Relaxed surfaces of Cu2ZrTe3 (C2/m)

Miller indices refer to the conventional cell with roughly a = 20.1 Å, b = 4.0 Å, c = 7.2 Å, beta = 98.8°. A slab's termination, or an adsorbate's site, needn't be the most stable one. Unless it was free, the lattice is the bulk crystal's, which may come from another functional.

A (110) slab (12 Cu, 18 Te and 6 Zr atoms), relaxed in PBEsol:
36
Lattice="7.2185 0 0 -1.5007 10.1773 0 0 0 26.1217" pbc="T T F"
Te 1.544 1.601 6.934
Te 4.642 4.683 7.919
Zr 6.782 2.854 8.295
Cu 2.485 3.407 8.358
Te -0.087 7.97 8.743
Cu 0.832 0.361 9.157
Te 5.43 0.821 9.541
Cu 4.906 8.684 9.585
Cu 3.4 4.793 10.22
Te 0.887 4.224 10.272
Zr 5.814 6.194 10.397
Te 3.27 7.308 10.858
Te 2.333 0.471 11.28
Zr -0.105 1.669 11.731
Cu 2.464 2.951 11.975
Te 4.903 3.733 12.089
Te 0.082 7.074 12.735
Cu 4.794 7.621 12.921
Cu -0.577 9.581 13.201
Te 4.135 10.128 13.387
Te 0.815 3.292 14.033
Cu 3.254 4.074 14.146
Zr 5.823 5.356 14.391
Te 3.385 6.553 14.841
Te 0.947 9.894 15.263
Zr -0.096 0.83 15.725
Te 4.831 2.801 15.85
Cu 2.317 2.232 15.902
Cu -0.689 8.518 16.537
Te 0.287 6.204 16.58
Cu 4.886 6.664 16.964
Te 4.304 9.232 17.379
Cu 3.233 3.617 17.764
Zr 6.154 4.171 17.827
Te 1.076 2.342 18.202
Te 4.173 5.424 19.187

A (511) slab (20 Cu, 30 Te and 10 Zr atoms), relaxed in PBEsol:
60
Lattice="8.2552 0 0 3.5458 13.7661 0 0 0 27.6615" pbc="T T F"
Te 6.592 10.651 8.045
Te 10.879 10.888 7.981
Te 6.961 0.974 8.463
Zr 8.697 12.479 8.542
Te 3.079 0.795 8.638
Cu 8.832 9.691 8.785
Te 3.051 4.959 9.025
Zr 5.018 2.966 9.411
Te 7.138 4.721 9.512
Cu 1.963 2.833 9.702
Cu 0.737 0.691 10.002
Cu 10.981 12.479 10.016
Te 4.571 8.105 10.503
Te 9.064 8.117 10.725
Zr 6.814 9.815 10.723
Cu 4.852 5.478 10.783
Cu 6.85 6.887 10.982
Te 4.868 12.116 11.348
Te 8.608 12.278 11.348
Cu 3.158 3.79 11.64
Zr 2.995 0.754 11.7
Te 0.818 2.512 11.97
Te 5.31 2.36 12.116
Cu 9.06 9.949 12.54
Cu 10.808 11.944 12.594
Te 2.633 5.813 13.18
Zr 4.963 7.469 13.229
Te 7.146 5.757 13.295
Cu 4.862 4.591 13.436
Te 6.685 9.879 13.731
Te 2.974 9.705 13.93
Cu 1.251 1.227 14.226
Te 7.222 0.061 14.367
Zr 4.696 12.115 14.433
Te 3.48 0.004 14.481
Cu 7.106 7.64 15.068
Cu 8.854 9.634 15.121
Te 9.058 3.457 15.546
Te 5.295 3.305 15.692
Cu 2.955 2.027 16.022
Zr 3.118 5.064 15.961
Te 9.305 7.305 16.313
Te 4.791 7.468 16.313
Cu 11.064 12.697 16.68
Cu 1.261 0.34 16.879
Zr 2.844 9.768 16.938
Te 8.85 11.466 16.937
Te 5.088 11.479 17.158
Cu 6.933 7.105 17.646
Cu 5.375 5.126 17.659
Cu 4.15 2.984 17.96
Te 7.23 1.097 18.15
Zr 1.095 2.852 18.25
Te 3.062 0.859 18.636
Cu 9.082 9.893 18.877
Te 3.034 5.022 19.024
Zr 9.217 7.104 19.12
Te 7.407 4.844 19.199
Te 3.067 8.933 19.617
Te 7.035 8.696 19.68

A (010) slab (24 Cu, 36 Te and 12 Zr atoms), relaxed in PBEsol:
72
Lattice="7.2185 0 0 -3.0014 19.9566 0 0 0 25.013" pbc="T T F"
Te 4.2 8.25 6.986
Te 0.017 11.707 6.986
Te 5.825 1.655 7.307
Te 1.105 5.046 7.254
Te 3.112 14.911 7.254
Te -1.608 18.302 7.307
Cu 0.918 0.776 7.87
Cu 3.299 19.181 7.87
Cu 3.271 6.172 7.98
Cu 0.946 13.784 7.98
Zr 6.198 6.746 8.058
Zr -1.981 13.211 8.058
Zr -0.039 2.978 9.307
Zr 4.256 16.979 9.307
Cu 2.37 4.368 9.449
Cu 1.847 15.588 9.449
Te 2.505 1.774 9.475
Cu 4.848 8.92 9.474
Cu -0.631 11.037 9.474
Te 1.712 18.182 9.475
Te 4.876 4.927 9.636
Te -0.659 15.03 9.636
Te 0.188 8.54 9.741
Te 4.029 11.416 9.741
Te 5.668 1.558 11.348
Te -1.451 18.399 11.348
Cu 0.959 1.006 11.405
Cu 3.258 18.95 11.405
Te 0.825 5.01 11.486
Te 3.35 8.306 11.516
Te 0.867 11.651 11.516
Te 3.392 14.947 11.486
Cu 3.279 5.744 11.57
Cu 0.938 14.213 11.57
Zr 5.824 7.087 11.668
Zr -1.607 12.869 11.668
Zr -0.107 2.891 13.345
Zr 4.324 17.066 13.345
Cu 2.438 4.234 13.443
Cu 1.779 15.722 13.443
Te 2.367 1.673 13.497
Te 4.893 4.969 13.527
Te -0.676 14.988 13.527
Te 1.85 18.284 13.497
Cu 4.758 8.972 13.608
Cu -0.541 10.984 13.608
Te 0.049 8.42 13.665
Te 4.168 11.536 13.665
Te 5.53 1.438 15.273
Te -1.313 18.519 15.273
Te 0.842 5.052 15.377
Te 3.375 14.905 15.377
Cu 0.87 1.059 15.539
Te 3.212 8.204 15.538
Te 1.005 11.753 15.538
Cu 3.347 18.898 15.539
Cu 3.348 5.61 15.564
Cu 0.869 14.347 15.564
Zr 5.757 7 15.706
Zr -1.54 12.956 15.706
Zr -0.481 3.233 16.955
Cu 2.447 3.806 17.033
Cu 1.77 16.15 17.033
Zr 4.698 16.724 16.955
Cu 4.799 9.202 17.143
Cu -0.582 10.754 17.143
Te -0.107 8.324 17.706
Te 4.324 11.633 17.706
Te 4.612 4.932 17.759
Te -0.395 15.024 17.759
Te 1.517 1.729 18.027
Te 2.7 18.228 18.027

A (310) slab (16 Cu, 24 Te and 8 Zr atoms), relaxed in PBEsol:
48
Lattice="7.2185 0 0 -1.5007 11.6473 0 0 0 27.0069" pbc="T T F"
Te 2.221 0.511 7.293
Te 0.721 4.243 7.428
Te -0.009 8.203 7.463
Cu 3.015 4.892 8.285
Zr 0.002 1.586 8.402
Cu 4.997 8.753 8.44
Zr 5.906 6.081 8.654
Cu -0.531 10.494 8.784
Cu 2.448 2.55 8.853
Te 4.861 3.285 9.097
Te 4.08 11.029 9.127
Te 3.315 7.147 9.261
Te 0.887 9.992 10.885
Te 0.887 2.207 11.019
Te 0.108 6.18 11.046
Cu 3.368 2.814 11.26
Cu 4.814 6.67 11.329
Zr 5.641 11.025 11.532
Zr 5.812 3.963 12.002
Cu 2.45 0.503 12.291
Cu -0.589 8.393 12.285
Te 4.911 1.173 12.65
Te 3.346 5.015 12.646
Te 4.115 8.87 12.604
Te 0.807 0.144 14.357
Te 0.102 4.095 14.403
Te 0.871 7.95 14.361
Cu 3.267 0.814 14.715
Cu 4.806 4.572 14.721
Zr 5.624 9.002 15.005
Zr 5.795 1.94 15.475
Cu -0.597 6.295 15.677
Cu 0.849 10.151 15.747
Te 4.109 6.785 15.961
Te 3.33 10.758 15.988
Te 3.33 2.973 16.122
Te 0.902 5.818 17.746
Te 0.137 1.936 17.88
Te -0.644 9.68 17.91
Cu 4.748 2.471 18.223
Cu 1.769 10.415 18.154
Zr 5.529 6.883 18.353
Cu 6.439 4.212 18.566
Zr 4.215 11.379 18.605
Cu 1.202 8.073 18.722
Te 4.226 4.762 19.543
Te 3.496 8.722 19.579
Te 3.496 0.806 19.713

A (60-1) slab (16 Cu, 24 Te and 8 Zr atoms), relaxed in PBEsol:
48
Lattice="4.0052 0 0 2.0026 22.4895 0 0 0 30.1351" pbc="T T F"
Te 4.005 12.895 7.486
Cu 2.003 11.421 7.782
Te 2.003 9.204 9.014
Te 4.005 16.483 9.399
Zr 4.005 11.062 9.685
Cu 4.005 13.941 9.857
Te 4.005 6.325 10.665
Cu 2.003 15.312 10.787
Zr 2.003 18.067 10.916
Cu 2.003 4.86 11.006
Te 2.003 12.789 11.178
Te 4.005 20.075 11.334
Te 2.003 2.672 12.283
Te 4.005 9.965 12.545
Zr 4.005 4.547 12.918
Cu 4.005 7.426 13.008
Te 2.003 16.515 13.127
Cu 4.005 18.155 13.07
Cu 2.003 8.864 13.908
Cu 4.005 20.668 13.928
Te 2.003 22.313 13.901
Zr 2.003 11.679 14.026
Te 2.003 6.335 14.359
Te 4.005 13.638 14.515
Te 4.005 18.707 15.62
Te 4.005 3.521 15.776
Zr 2.003 20.666 16.109
Cu 4.005 0.992 16.227
Te 2.003 10.033 16.234
Cu 4.005 11.677 16.208
Te 2.003 15.831 17.008
Cu 2.003 2.43 17.127
Cu 4.005 14.19 17.065
Zr 2.003 5.309 17.218
Te 4.005 22.38 17.59
Te 4.005 7.184 17.852
Te 4.005 12.27 18.801
Te 2.003 19.556 18.957
Cu 4.005 4.996 19.129
Zr 2.003 14.279 19.22
Cu 2.003 17.033 19.348
Te 2.003 3.531 19.47
Cu 4.005 18.404 20.278
Zr 4.005 21.283 20.45
Te 4.005 15.863 20.736
Te 4.005 0.652 21.122
Cu 2.003 20.924 22.353
Te 4.005 19.45 22.649

A (203) slab (20 Cu, 30 Te and 10 Zr atoms), relaxed in PBEsol:
60
Lattice="4.0052 0 0 2.0026 32.1476 0 0 0 29.3369" pbc="T T F"
Cu 2.003 28.124 7.812
Te 4.005 0.73 8.209
Te 2.003 25.684 8.467
Te 4.005 29.37 8.713
Cu 4.005 18.278 9.952
Zr 4.005 32.052 10.015
Cu 4.005 25.56 10.094
Te 4.005 22.926 10.355
Zr 2.003 27.723 10.408
Cu 4.005 1.796 10.496
Te 4.005 15.831 10.598
Te 2.003 19.52 10.866
Te 2.003 30.473 11.693
Te 2.003 1.995 11.986
Cu 2.003 15.72 12.227
Cu 2.003 8.375 12.306
Zr 2.003 22.187 12.252
Te 4.005 26.959 12.261
Zr 4.005 17.866 12.544
Cu 4.005 24.339 12.498
Te 2.003 13.1 12.551
Cu 4.005 31.713 12.887
Te 2.003 5.953 13
Te 4.005 9.633 13.167
Te 4.005 20.588 13.866
Te 2.003 24.22 14.129
Cu 2.003 30.711 14.257
Zr 4.005 12.335 14.416
Te 2.003 17.11 14.396
Cu 4.005 5.869 14.628
Cu 2.003 14.497 14.709
Te 4.005 3.255 14.94
Zr 2.003 8.031 14.921
Cu 2.003 21.803 15.08
Te 2.003 28.293 15.208
Te 4.005 31.925 15.471
Te 2.003 10.733 16.17
Te 4.005 14.412 16.337
Cu 4.005 20.8 16.45
Zr 2.003 2.5 16.793
Te 4.005 7.266 16.786
Cu 4.005 28.175 16.838
Cu 4.005 11.99 17.031
Cu 4.005 4.646 17.11
Te 4.005 25.555 17.076
Zr 2.003 30.326 17.085
Te 4.005 18.371 17.351
Te 2.003 22.041 17.644
Te 4.005 0.845 18.471
Te 2.003 4.535 18.739
Cu 2.003 18.57 18.841
Zr 2.003 24.79 18.929
Te 4.005 29.588 18.982
Cu 4.005 26.954 19.243
Zr 4.005 20.461 19.322
Cu 2.003 2.087 19.385
Te 4.005 23.143 20.624
Te 2.003 26.829 20.87
Te 2.003 19.635 21.128
Cu 2.003 24.389 21.525

A (80-1) slab (20 Cu, 30 Te and 10 Zr atoms), relaxed in PBEsol:
60
Lattice="4.0052 0 0 2.0026 29.1352 0 0 0 31.0924" pbc="T T F"
Te 4.005 21.324 7.646
Cu 2.003 19.827 7.776
Te 2.003 17.486 8.753
Zr 4.005 19.258 9.628
Te 4.005 24.677 9.946
Te 4.005 14.447 10.076
Cu 4.005 22.1 10.119
Cu 2.003 12.954 10.248
Cu 2.003 23.359 11.196
Te 2.003 10.637 11.265
Te 2.003 20.808 11.304
Zr 2.003 26.082 11.63
Zr 4.005 12.426 12.114
Te 4.005 17.851 12.349
Te 4.005 28.03 12.27
Cu 4.005 15.276 12.527
Te 4.005 7.653 12.584
Cu 2.003 6.159 12.762
Cu 2.003 16.603 13.582
Te 2.003 14.039 13.744
Te 2.003 24.293 13.655
Te 2.003 3.844 13.788
Cu 4.005 25.93 13.781
Zr 2.003 19.389 14.011
Zr 4.005 5.64 14.626
Te 4.005 21.281 14.716
Te 4.005 11.076 14.842
Cu 4.005 28.329 14.913
Cu 4.005 8.497 15.034
Te 4.005 0.831 15.069
Te 2.003 17.507 16.023
Cu 2.003 9.842 16.058
Cu 4.005 19.144 16.179
Te 2.003 7.263 16.25
Te 4.005 26.193 16.377
Zr 2.003 12.698 16.466
Zr 2.003 28.085 17.081
Te 4.005 4.3 17.348
Te 4.005 14.494 17.305
Cu 4.005 21.544 17.312
Te 2.003 23.181 17.437
Cu 4.005 1.735 17.511
Cu 4.005 12.179 18.331
Te 2.003 10.685 18.508
Cu 2.003 3.062 18.565
Te 2.003 0.487 18.743
Te 4.005 19.443 18.823
Zr 2.003 5.912 18.979
Zr 2.003 21.392 19.462
Te 4.005 7.702 19.827
Te 2.003 26.666 19.789
Cu 2.003 24.115 19.896
Cu 4.005 5.384 20.844
Te 2.003 3.892 21.016
Cu 4.005 25.373 20.973
Te 4.005 22.797 21.146
Zr 4.005 28.215 21.465
Te 4.005 0.852 22.34
Cu 2.003 27.647 23.317
Te 4.005 26.149 23.446

A (10-1) slab (12 Cu, 18 Te and 6 Zr atoms), relaxed in PBEsol:
36
Lattice="4.0052 0 0 0 20.3972 0 0 0 29.3584" pbc="T T F"
Te 0 17.211 7.242
Zr 2.003 15.761 8.606
Te 0 13.619 9.127
Cu 0 17.281 9.79
Cu 2.003 14.156 10.876
Te 0 10.028 10.964
Te 2.003 6.678 11.143
Te 2.003 16.767 11.217
Cu 0 12.582 11.455
Cu 2.003 9.061 12.29
Zr 0 5.114 12.448
Te 2.003 2.945 12.658
Te 2.003 12.986 13.153
Zr 0 10.766 13.614
Cu 2.003 6.837 13.737
Te 2.003 19.527 14.306
Cu 0 3.276 14.485
Te 0 16.184 14.479
Cu 2.003 1.7 14.874
Te 2.003 9.189 14.88
Te 0 5.845 15.052
Cu 0 18.535 15.621
Zr 2.003 14.606 15.744
Te 0 12.387 16.205
Te 0 2.03 16.701
Zr 2.003 20.259 16.911
Cu 0 16.311 17.069
Cu 2.003 12.791 17.904
Te 0 8.605 18.141
Te 0 18.695 18.215
Te 2.003 15.345 18.394
Cu 0 11.216 18.483
Cu 2.003 8.091 19.569
Te 2.003 11.754 20.232
Zr 0 9.611 20.752
Te 2.003 8.162 22.116
